Relaxed surfaces of CoNi2 (P-3m1)

Miller indices refer to the conventional cell with roughly a = 2.5 Å, c = 6.0 Å. A slab's termination, or an adsorbate's site, needn't be the most stable one. Unless it was free, the lattice is the bulk crystal's, which may come from another functional.

A (0001) slab (3 Co and 6 Ni atoms, net moment 9.9 μB), relaxed in r2SCAN:
9
Lattice="2.4547 0 0 -1.2273 2.1258 0 0 0 30.2249" pbc="T T F"
Ni 1.227 0.709 7.028
Co 0 0 9.019
Ni 0 1.417 11.049
Ni 1.227 0.709 13.09
Co 0 0 15.112
Ni 0 1.417 17.135
Ni 1.227 0.709 19.176
Co 0 0 21.206
Ni 0 1.417 23.197

A (01-11) slab (6 Co and 12 Ni atoms, net moment 20.2 μB), relaxed in r2SCAN:
18
Lattice="2.4547 0 0 -1.2273 6.442 0 0 0 24.0575" pbc="T T F"
Ni 1.227 2.137 7.042
Ni 0 4.288 7.047
Co 1.227 6.426 7.058
Co 1.227 0.708 9.004
Ni 0 2.843 9.024
Ni 1.227 5.002 9.016
Co 0 1.401 11.02
Ni 1.227 3.544 11.029
Ni 0 5.702 11.023
Co 1.227 2.107 13.038
Ni 0 4.247 13.034
Ni 1.227 6.406 13.028
Ni 1.227 0.665 15.033
Ni 1.227 4.947 15.042
Co 0 2.8 15.054
Ni 0 1.371 17.015
Co 1.227 3.523 17
Ni 0 5.661 17.011

A (01-12) slab (6 Co and 12 Ni atoms, net moment 20.3 μB), relaxed in r2SCAN:
18
Lattice="2.4547 0 0 0 7.42 0 0 0 23.8861" pbc="T T F"
Ni 1.227 2.007 7.104
Co 0 7.414 7.655
Ni 1.227 5.372 8.186
Ni 0 3.309 8.711
Co 1.227 1.235 9.327
Ni 0 6.571 9.913
Ni 1.227 4.487 10.484
Co 0 2.442 11.071
Ni 1.227 0.374 11.65
Ni 0 5.717 12.236
Co 1.227 3.648 12.815
Ni 0 1.604 13.402
Ni 1.227 6.94 13.973
Co 0 4.855 14.559
Ni 1.227 2.782 15.175
Ni 0 0.719 15.7
Co 1.227 6.097 16.231
Ni 0 4.083 16.782
